Relaxed surfaces of PdReN2 (P63/mmc)

Miller indices refer to the conventional cell with roughly a = 2.8 Å, c = 12.8 Å. A slab's termination, or an adsorbate's site, needn't be the most stable one. Unless it was free, the lattice is the bulk crystal's, which may come from another functional.

A (10-12) slab (20 N, 10 Pd and 10 Re atoms), relaxed in r2SCAN:
40
Lattice="2.8173 0 0 0 13.845 0 0 0 25.0689" pbc="T T F"
N 0 4.22 7.318
N 1.409 11.029 7.309
Re 1.409 2.979 7.734
Pd 0 6.157 7.943
Pd 1.409 12.925 7.964
Re 1.409 9.665 8.415
N 0 8.152 8.508
N 1.409 1.08 8.575
N 1.409 3.356 9.618
N 0 10.323 9.674
Re 0 1.88 9.859
Pd 1.409 5.225 10.268
Pd 0 12.166 10.328
Re 0 8.521 10.635
N 1.409 7.092 10.932
N 0 0.188 10.959
N 0 2.469 11.828
N 1.409 9.373 11.84
Re 1.409 1.043 12.16
Pd 0 4.343 12.534
Pd 1.409 11.265 12.534
Re 1.409 7.642 12.909
N 0 6.216 13.241
N 1.409 13.158 13.229
N 1.409 1.594 14.137
N 0 8.498 14.11
Re 0 0.165 14.434
Pd 0 10.365 14.741
Pd 1.409 3.46 14.801
Re 0 6.806 15.21
N 0 12.208 15.395
N 1.409 5.329 15.451
N 1.409 7.605 16.494
N 0 0.534 16.561
Re 1.409 12.865 16.654
Pd 0 2.529 17.126
Pd 1.409 9.605 17.105
Re 1.409 5.707 17.335
N 0 4.465 17.751
N 1.409 11.501 17.76

A (10-12) slab with N12Re8 beyond the crystal's formula (44 N, 16 Pd and 24 Re atoms), relaxed in r2SCAN:
84
Lattice="5.6345 0 0 0 13.845 0 0 0 27.3521" pbc="T T F"
N 2.816 2.503 6.425
N 5.633 3.832 6.99
Re 1.422 2.801 7.622
Re 4.211 2.8 7.622
Re 1.409 9.452 8.435
Re 4.226 9.452 8.435
N 1.399 1.114 8.609
N 4.234 1.115 8.609
N 0 8.098 8.638
N 2.818 8.098 8.638
N 1.416 3.38 9.541
N 4.218 3.38 9.541
N 0 10.311 9.576
N 2.817 10.31 9.577
Re 0 1.917 9.859
Re 2.817 1.905 9.852
Pd 1.421 5.208 10.3
Pd 4.213 5.207 10.302
Pd 0 12.135 10.305
Pd 2.817 12.133 10.308
Re 0 8.518 10.629
Re 2.817 8.518 10.629
N 0 0.188 10.945
N 2.817 0.186 10.946
N 1.408 7.095 10.963
N 4.226 7.095 10.964
N 0 2.471 11.828
N 2.817 2.471 11.826
N 1.409 9.379 11.831
N 4.226 9.379 11.831
Re 1.408 1.038 12.15
Re 4.226 1.038 12.15
Pd 0 4.342 12.545
Pd 2.817 4.341 12.547
Pd 1.408 11.26 12.541
Pd 4.226 11.261 12.541
Re 1.409 7.666 12.923
Re 4.226 7.665 12.922
N 0 6.226 13.244
N 2.818 6.225 13.244
N 1.409 13.147 13.232
N 4.225 13.147 13.232
N 1.408 1.6 14.108
N 4.226 1.6 14.108
N 0.001 8.524 14.12
N 2.817 8.524 14.12
Re 0 0.16 14.43
Re 2.817 0.16 14.43
Pd 1.409 3.484 14.805
Pd 4.226 3.483 14.807
Pd 0 10.41 14.811
Pd 2.818 10.41 14.811
Re 0 6.788 15.203
Re 2.818 6.788 15.202
N 1.409 5.355 15.526
N 4.226 5.355 15.524
N 0 12.291 15.521
N 2.817 12.291 15.521
N 0 0.731 16.388
N 2.817 0.731 16.389
N 1.409 7.639 16.406
N 4.226 7.638 16.407
Re 1.409 13.153 16.723
Re 4.226 13.153 16.723
Pd 1.409 9.537 17.044
Pd 4.226 9.535 17.048
Pd 0.013 2.618 17.05
Pd 2.805 2.617 17.052
Re 1.409 5.921 17.5
Re 4.226 5.909 17.493
N 0.008 4.446 17.811
N 2.81 4.446 17.811
N 1.409 11.36 17.775
N 4.226 11.36 17.776
N 2.826 6.711 18.743
N 5.627 6.711 18.743
N 1.408 13.573 18.714
N 4.226 13.573 18.715
Re 0 12.218 18.917
Re 2.817 12.218 18.917
Re 0.015 5.026 19.731
Re 2.804 5.025 19.73
N 4.227 3.993 20.362
N 1.409 5.323 20.927

A (10-12) slab with N8Re6 beyond the crystal's formula (44 N, 18 Pd and 24 Re atoms), relaxed in r2SCAN:
86
Lattice="5.6345 0 0 0 13.845 0 0 0 27.3521" pbc="T T F"
N 2.817 2.829 6.439
N 0 4.177 7.303
Re 1.42 2.952 7.674
Re 4.213 2.952 7.674
Pd 5.63 6.034 8.073
Re 1.417 9.378 8.435
Re 4.215 9.378 8.435
N 1.387 1.207 8.548
N 4.246 1.207 8.547
N 2.815 8.011 8.662
N 5.632 7.962 8.687
N 5.633 10.267 9.546
N 1.418 3.406 9.599
N 4.215 3.407 9.597
N 2.816 10.274 9.562
Re 2.816 1.927 9.822
Re 0 1.932 9.855
Pd 1.418 5.239 10.305
Pd 4.211 5.243 10.294
Pd 0 12.11 10.278
Pd 2.816 12.116 10.278
Re 2.816 8.513 10.652
Re 5.633 8.531 10.668
N 0 0.176 10.908
N 2.816 0.186 10.898
N 1.404 7.104 10.997
N 4.228 7.105 10.995
N 2.818 2.469 11.801
N 5.634 2.467 11.823
N 1.414 9.383 11.853
N 4.219 9.383 11.853
Re 1.408 1.034 12.12
Re 4.226 1.032 12.119
Pd 2.817 4.35 12.531
Pd 1.411 11.262 12.538
Pd 4.223 11.261 12.538
Pd 0.001 4.341 12.557
Re 4.225 7.664 12.949
Re 1.409 7.665 12.95
N 1.409 13.149 13.207
N 4.226 13.148 13.207
N 0 6.226 13.274
N 2.816 6.224 13.268
N 1.41 1.601 14.084
N 4.225 1.6 14.079
N 0 8.523 14.145
N 2.817 8.522 14.145
Re 0.001 0.161 14.403
Re 2.817 0.161 14.402
Pd 1.409 3.476 14.821
Pd 4.225 3.485 14.795
Pd 0.003 10.409 14.814
Pd 2.815 10.409 14.814
Re 0 6.794 15.234
Re 2.818 6.791 15.232
N 4.227 5.358 15.529
N 0.007 12.288 15.499
N 2.812 12.287 15.499
N 1.408 5.356 15.551
N 2.822 0.722 16.355
N 5.633 0.721 16.357
N 4.226 7.649 16.444
N 1.409 7.639 16.454
Re 4.227 13.14 16.685
Re 1.41 13.158 16.7
Pd 2.808 2.587 17.047
Pd 0.015 2.583 17.058
Pd 1.409 9.554 17.075
Pd 4.226 9.56 17.074
Re 1.41 5.898 17.531
Re 4.226 5.894 17.497
N 0.011 4.419 17.755
N 2.808 4.42 17.753
N 1.41 11.396 17.79
N 4.227 11.403 17.806
N 1.41 13.659 18.69
N 4.228 13.709 18.665
N 2.839 6.619 18.804
N 5.614 6.619 18.806
Re 0.011 12.292 18.917
Re 2.809 12.292 18.917
Pd 4.23 1.792 19.28
Re 0.013 4.874 19.678
Re 2.805 4.873 19.679
N 4.226 3.648 20.049
N 1.409 4.996 20.913

A (10-12) slab with N8Re6 beyond the crystal's formula (44 N, 18 Pd and 24 Re atoms), relaxed in r2SCAN:
86
Lattice="5.6345 0 0 0 13.845 0 0 0 27.4585" pbc="T T F"
Re 0 8.65 7.359
Re 2.817 8.656 7.358
N 1.41 7.286 7.525
N 4.225 7.286 7.525
N 0 0.999 7.675
N 2.817 2.411 8.472
N 1.411 9.473 8.521
N 4.224 9.473 8.521
Re 1.408 1.198 8.88
Re 4.226 1.198 8.88
Pd 1.421 11.325 9.2
Pd 4.213 11.325 9.2
Pd 2.817 4.259 9.266
Re 1.401 7.656 9.534
Re 4.233 7.656 9.534
N 1.421 13.248 9.812
N 4.214 13.248 9.812
N 2.817 6.216 9.862
N 0 6.263 9.862
N 0 8.539 10.738
N 2.817 8.514 10.734
N 1.401 1.64 10.812
N 4.233 1.64 10.812
Re 0 0.18 11.071
Re 2.817 0.191 11.099
Pd 0 10.413 11.443
Pd 2.817 10.403 11.447
Pd 1.398 3.493 11.484
Pd 4.236 3.493 11.484
Re 0 6.817 11.807
Re 2.817 6.812 11.821
N 1.407 5.384 12.146
N 4.227 5.384 12.146
N 0 12.29 12.141
N 2.817 12.281 12.147
N 0 0.734 13.035
N 1.408 7.675 13.012
N 4.227 7.675 13.012
N 2.817 0.732 13.058
Re 1.409 13.138 13.354
Re 4.225 13.138 13.354
Pd 0 2.633 13.704
Pd 1.409 9.545 13.729
Pd 4.226 9.545 13.729
Pd 2.817 2.613 13.754
Re 1.408 5.953 14.105
Re 4.227 5.953 14.105
N 0 4.514 14.4
N 2.817 4.512 14.424
N 1.41 11.416 14.446
N 4.225 11.416 14.446
N 0 6.81 15.312
N 2.817 6.801 15.317
N 1.41 13.707 15.313
N 4.225 13.707 15.313
Re 0 12.278 15.637
Re 2.817 12.274 15.652
Pd 1.419 1.753 15.975
Pd 4.216 1.753 15.975
Pd 0 8.688 16.012
Pd 2.817 8.677 16.016
Re 0 5.055 16.36
Re 2.817 5.066 16.387
N 1.416 3.606 16.646
N 4.219 3.606 16.646
N 0 10.577 16.724
N 2.817 10.552 16.72
N 1.397 5.842 17.647
N 4.238 5.842 17.647
N 2.817 12.828 17.597
N 0 12.874 17.596
Re 1.416 11.435 17.925
Re 4.219 11.435 17.925
Pd 0 0.987 18.192
Pd 1.396 7.766 18.258
Pd 4.239 7.766 18.258
Re 1.409 4.048 18.578
Re 4.226 4.048 18.578
N 1.407 9.617 18.937
N 4.228 9.617 18.937
N 0 2.835 18.987
N 2.817 4.246 19.784
N 1.407 11.805 19.934
N 4.227 11.805 19.934
Re 0 10.435 20.1
Re 2.817 10.441 20.099

A (10-12) slab with N2 beyond the crystal's formula (42 N, 20 Pd and 20 Re atoms), relaxed in r2SCAN:
82
Lattice="5.6345 0 0 0 13.845 0 0 0 26.8038" pbc="T T F"
N 0 2.308 7.305
N 2.817 4.046 7.894
N 1.41 11.011 8.204
N 4.224 11.011 8.204
N 0 4.398 8.358
Re 1.37 2.916 8.454
Re 4.265 2.916 8.454
Pd 2.817 6.089 8.818
Pd 1.42 12.914 8.84
Pd 4.215 12.914 8.84
Pd 0 6.157 9.037
Re 1.469 9.651 9.305
Re 4.166 9.651 9.305
N 2.817 8.07 9.39
N 0 8.213 9.382
N 1.413 1.064 9.462
N 4.221 1.064 9.462
N 1.41 3.345 10.406
N 4.225 3.345 10.406
N 0 10.312 10.539
N 2.817 10.313 10.596
Re 0 1.89 10.705
Re 2.817 1.909 10.688
Pd 1.419 5.199 11.149
Pd 4.216 5.199 11.149
Pd 0 12.161 11.183
Pd 2.817 12.172 11.206
Re 0 8.511 11.516
Re 2.817 8.491 11.53
N 0 0.198 11.813
N 2.817 0.213 11.804
N 1.405 7.068 11.828
N 4.23 7.068 11.828
N 0 2.485 12.67
N 2.817 2.483 12.66
N 1.402 9.358 12.728
N 4.233 9.358 12.728
Re 1.409 1.059 13.004
Re 4.226 1.059 13.004
Pd 0 4.342 13.406
Pd 2.817 4.343 13.397
Pd 1.409 11.265 13.402
Pd 4.226 11.265 13.402
Re 1.408 7.627 13.8
Re 4.226 7.627 13.8
N 0 6.203 14.144
N 2.817 6.2 14.133
N 1.415 13.173 14.076
N 4.219 13.173 14.076
N 1.413 1.618 14.976
N 4.222 1.618 14.976
N 0 8.472 14.999
N 2.817 8.488 14.991
Re 0 0.194 15.274
Re 2.817 0.175 15.287
Pd 0 10.358 15.598
Pd 2.817 10.369 15.62
Pd 1.398 3.487 15.655
Pd 4.236 3.487 15.655
Re 0 6.776 16.116
Re 2.817 6.796 16.098
N 0 12.217 16.208
N 2.817 12.218 16.265
N 1.407 5.341 16.398
N 4.227 5.341 16.398
N 1.404 7.621 17.342
N 4.231 7.621 17.342
N 2.817 0.473 17.422
N 0 0.615 17.414
Re 1.348 12.88 17.499
Re 4.286 12.88 17.499
Pd 2.817 2.529 17.767
Pd 0 2.596 17.986
Pd 1.398 9.617 17.963
Pd 4.237 9.617 17.963
Re 1.447 5.77 18.35
Re 4.187 5.77 18.35
N 2.817 4.287 18.446
N 1.407 11.519 18.6
N 4.228 11.519 18.6
N 0 4.639 18.91
N 2.817 6.378 19.499

A (10-12) slab with N2Re2 beyond the crystal's formula (18 N, 8 Pd and 10 Re atoms), relaxed in r2SCAN:
36
Lattice="2.8173 0 0 0 13.845 0 0 0 25.1753" pbc="T T F"
Re 0 8.642 7.312
N 1.409 7.28 7.499
N 0 2.442 8.51
N 1.409 9.486 8.466
Re 1.409 1.221 8.97
Pd 0 4.324 9.146
Pd 1.409 11.318 9.205
Re 1.409 7.676 9.496
N 0 6.247 9.824
N 1.409 13.22 9.833
N 0 8.537 10.698
N 1.409 1.626 10.855
Re 0 0.147 11.11
Pd 1.409 3.504 11.466
Pd 0 10.402 11.451
Re 0 6.831 11.788
N 1.409 5.403 12.105
N 0 12.258 12.176
N 1.409 7.693 12.999
N 0 0.702 13.07
Re 1.409 13.119 13.387
Pd 0 2.601 13.709
Pd 1.409 9.549 13.724
Re 1.409 5.959 14.066
N 0 4.48 14.32
N 1.409 11.414 14.477
N 0 6.73 15.342
N 1.409 13.704 15.352
Re 0 12.274 15.679
Pd 1.409 1.782 16.029
Pd 0 8.633 15.97
Re 0 4.884 16.205
N 1.409 3.664 16.665
N 0 10.465 16.709
N 0 12.67 17.676
Re 1.409 11.309 17.864

A (10-12) slab with N12Re8 beyond the crystal's formula (44 N, 16 Pd and 24 Re atoms), relaxed in r2SCAN:
84
Lattice="5.6345 0 0 0 13.845 0 0 0 27.4585" pbc="T T F"
Re 0 8.656 7.356
Re 2.817 8.656 7.356
N 1.409 7.287 7.519
N 4.226 7.287 7.519
N 2.817 0.769 7.644
N 0 2.117 8.172
N 1.409 9.47 8.52
N 4.226 9.47 8.52
Re 1.409 1.093 8.809
Re 4.226 1.093 8.809
Pd 1.4 11.309 9.219
Pd 4.235 11.309 9.219
Re 1.409 7.663 9.536
Re 4.226 7.663 9.536
N 0 6.282 9.856
N 2.817 6.28 9.856
N 1.406 13.208 9.854
N 4.229 13.208 9.854
N 1.412 1.633 10.749
N 4.222 1.633 10.749
N 0 8.538 10.745
N 2.817 8.537 10.744
Re 0 0.193 11.088
Re 2.817 0.181 11.085
Pd 1.417 3.474 11.491
Pd 4.218 3.474 11.491
Pd 0 10.411 11.456
Pd 2.817 10.409 11.456
Re 0 6.807 11.805
Re 2.817 6.807 11.805
N 1.408 5.369 12.14
N 4.227 5.369 12.14
N 0 12.293 12.159
N 2.817 12.292 12.16
N 0 0.74 13.047
N 2.817 0.74 13.046
N 1.409 7.669 13.007
N 4.226 7.669 13.007
Re 1.409 13.144 13.361
Re 4.226 13.144 13.361
Pd 0 2.623 13.729
Pd 2.817 2.623 13.729
Pd 1.409 9.545 13.729
Pd 4.226 9.545 13.729
Re 1.409 5.946 14.098
Re 4.226 5.946 14.098
N 0 4.506 14.412
N 2.817 4.506 14.413
N 1.409 11.422 14.451
N 4.226 11.422 14.451
N 0 6.798 15.3
N 2.817 6.799 15.299
N 1.408 13.722 15.319
N 4.227 13.722 15.319
Re 0 12.284 15.654
Re 2.817 12.284 15.653
Pd 1.417 1.771 15.968
Pd 4.218 1.771 15.968
Pd 0 8.68 16.003
Pd 2.817 8.681 16.003
Re 0 5.052 16.37
Re 2.817 5.065 16.374
N 1.412 3.612 16.709
N 4.222 3.612 16.709
N 0 10.553 16.714
N 2.817 10.554 16.714
N 1.406 5.883 17.605
N 4.229 5.883 17.605
N 0 12.809 17.603
N 2.817 12.81 17.603
Re 1.409 11.428 17.923
Re 4.226 11.428 17.923
Pd 1.4 7.781 18.239
Pd 4.235 7.781 18.239
Re 1.409 4.153 18.649
Re 4.226 4.153 18.649
N 1.409 9.621 18.938
N 4.226 9.621 18.938
N 0 3.129 19.287
N 2.817 4.477 19.814
N 1.409 11.804 19.939
N 4.226 11.804 19.939
Re 0 10.435 20.103
Re 2.817 10.435 20.103

A (10-12) slab with PdRe beyond the crystal's formula (38 N, 20 Pd and 20 Re atoms), relaxed in r2SCAN:
78
Lattice="5.6345 0 0 0 13.845 0 0 0 25.0689" pbc="T T F"
N 1.409 11.007 7.179
N 0 4.222 7.353
N 2.817 4.222 7.353
Re 1.409 2.965 7.766
Re 4.226 2.966 7.763
Pd 2.828 6.156 7.944
Pd 5.624 6.156 7.944
Pd 1.409 12.889 7.961
Pd 4.226 12.617 8.148
Re 1.409 9.694 8.36
N 2.826 8.174 8.502
N 5.626 8.174 8.502
Re 4.226 9.641 8.456
N 1.409 1.062 8.595
N 4.226 1.068 8.595
N 1.409 3.341 9.646
N 4.226 3.351 9.642
N 0.015 10.337 9.653
N 2.803 10.337 9.653
Re 2.823 1.864 9.875
Re 5.629 1.864 9.875
Pd 1.409 5.223 10.263
Pd 4.226 5.229 10.268
Pd 0.015 12.149 10.361
Pd 2.802 12.149 10.361
Re 0.011 8.537 10.599
Re 2.806 8.537 10.599
N 1.409 7.109 10.909
N 4.226 7.111 10.898
N 2.819 0.174 10.983
N 5.633 0.174 10.983
N 1.409 9.385 11.818
N 4.226 9.384 11.809
N 2.82 2.457 11.85
N 5.632 2.457 11.85
Re 1.409 1.032 12.181
Re 4.226 1.031 12.187
Pd 0.001 4.343 12.534
Pd 2.817 4.343 12.534
Pd 1.409 11.265 12.534
Pd 4.226 11.265 12.534
Re 1.409 7.653 12.888
Re 4.226 7.655 12.882
N 2.82 6.228 13.218
N 5.632 6.228 13.218
N 1.409 13.145 13.251
N 4.226 13.146 13.26
N 2.819 8.511 14.086
N 5.633 8.511 14.086
N 1.409 1.577 14.16
N 4.226 1.574 14.171
Re 0.011 0.148 14.47
Re 2.806 0.148 14.47
Pd 0.015 10.382 14.708
Pd 2.802 10.382 14.708
Pd 1.409 3.462 14.806
Pd 4.226 3.456 14.801
Re 2.823 6.821 15.194
Re 5.629 6.821 15.194
N 1.409 5.345 15.423
N 4.226 5.334 15.427
N 0.015 12.194 15.416
N 2.803 12.194 15.416
N 1.409 7.624 16.474
N 4.226 7.618 16.474
N 2.826 0.511 16.567
N 5.626 0.511 16.567
Re 4.226 12.889 16.613
Re 1.409 12.837 16.709
Pd 4.226 9.913 16.921
Pd 2.828 2.53 17.125
Pd 5.624 2.53 17.125
Pd 1.409 9.642 17.108
Re 1.409 5.721 17.303
Re 4.226 5.719 17.306
N 0 4.464 17.716
N 2.817 4.464 17.716
N 1.409 11.524 17.89

A (10-12) slab with N2Re2 beyond the crystal's formula (18 N, 8 Pd and 10 Re atoms), relaxed in r2SCAN:
36
Lattice="2.8173 0 0 0 13.845 0 0 0 25.0689" pbc="T T F"
N 0 4.214 7.177
Re 1.409 3.048 7.75
Pd 0 6.086 7.954
Re 1.409 9.348 8.422
N 1.409 1.228 8.514
N 0 7.943 8.699
N 0 10.256 9.528
N 1.409 3.412 9.632
Re 0 1.911 9.822
Pd 1.409 5.258 10.306
Pd 0 12.097 10.263
Re 0 8.538 10.683
N 0 0.162 10.882
N 1.409 7.118 11.013
N 0 2.454 11.8
N 1.409 9.391 11.87
Re 1.409 1.016 12.099
Pd 0 4.343 12.534
Pd 1.409 11.265 12.534
Re 1.409 7.669 12.969
N 1.409 13.139 13.199
N 0 6.232 13.269
N 1.409 1.567 14.056
N 0 8.524 14.187
Re 0 0.147 14.386
Pd 1.409 3.428 14.763
Pd 0 10.434 14.806
Re 0 6.775 15.247
N 1.409 5.273 15.437
N 0 12.275 15.541
N 0 0.743 16.37
N 1.409 7.457 16.555
Re 1.409 13.182 16.647
Pd 0 2.6 17.115
Re 1.409 5.638 17.318
N 0 4.472 17.892

A (10-12) slab with N8Re4 beyond the crystal's formula (40 N, 16 Pd and 20 Re atoms), relaxed in r2SCAN:
76
Lattice="5.6345 0 0 0 13.845 0 0 0 27.3521" pbc="T T F"
N 4.223 9.092 7.1
Re 2.888 8.601 8.363
Re 5.567 8.602 8.364
N 1.409 7.251 8.553
N 2.94 0.444 8.741
N 4.226 7.124 8.701
N 5.606 2.351 9.46
N 1.408 9.48 9.46
N 4.227 9.445 9.634
N 2.705 2.565 9.748
Re 4.156 1.057 9.905
Re 1.401 1.18 9.926
Pd 5.602 4.278 10.209
Pd 1.406 11.312 10.272
Pd 4.233 11.301 10.323
Pd 2.803 4.334 10.373
Re 1.404 7.685 10.575
Re 4.227 7.669 10.638
N 0.01 6.22 10.918
N 2.802 6.265 10.937
N 1.404 13.203 10.921
N 4.234 13.183 10.985
N 0.019 8.531 11.804
N 2.796 8.535 11.81
N 1.406 1.609 11.882
N 4.219 1.608 11.859
Re 0.012 0.171 12.172
Re 2.814 0.155 12.186
Pd 0.009 10.405 12.542
Pd 2.807 10.403 12.546
Pd 1.399 3.487 12.556
Pd 4.23 3.481 12.552
Re 0.005 6.81 12.885
Re 2.807 6.818 12.9
N 1.402 5.376 13.222
N 4.227 5.378 13.212
N 0.007 12.279 13.251
N 2.814 12.272 13.267
N 0.006 0.73 14.13
N 2.817 0.727 14.14
N 1.401 7.672 14.101
N 4.229 7.679 14.085
Re 1.403 13.141 14.467
Re 4.236 13.132 14.453
Pd 0.01 2.619 14.796
Pd 2.813 2.625 14.8
Pd 1.4 9.546 14.81
Pd 4.236 9.548 14.806
Re 1.397 5.935 15.18
Re 4.229 5.951 15.166
N 0.002 4.497 15.47
N 2.824 4.498 15.493
N 1.39 11.42 15.548
N 4.248 11.416 15.542
N 0.005 6.748 16.431
N 2.809 6.767 16.368
N 1.398 13.731 16.434
N 4.241 13.685 16.415
Re 2.816 12.282 16.714
Re 0.004 12.266 16.777
Pd 4.24 1.772 16.98
Pd 2.81 8.65 17.029
Pd 1.441 1.828 17.143
Pd 0.002 8.639 17.081
Re 0.008 4.925 17.426
Re 2.887 5.048 17.447
N 4.338 3.541 17.604
N 2.816 10.505 17.718
N 1.437 3.754 17.892
N 0 10.471 17.892
N 4.104 5.662 18.611
N 2.817 12.827 18.651
N 0 12.699 18.799
Re 1.476 11.349 18.989
Re 4.155 11.35 18.989
N 2.821 10.859 20.252
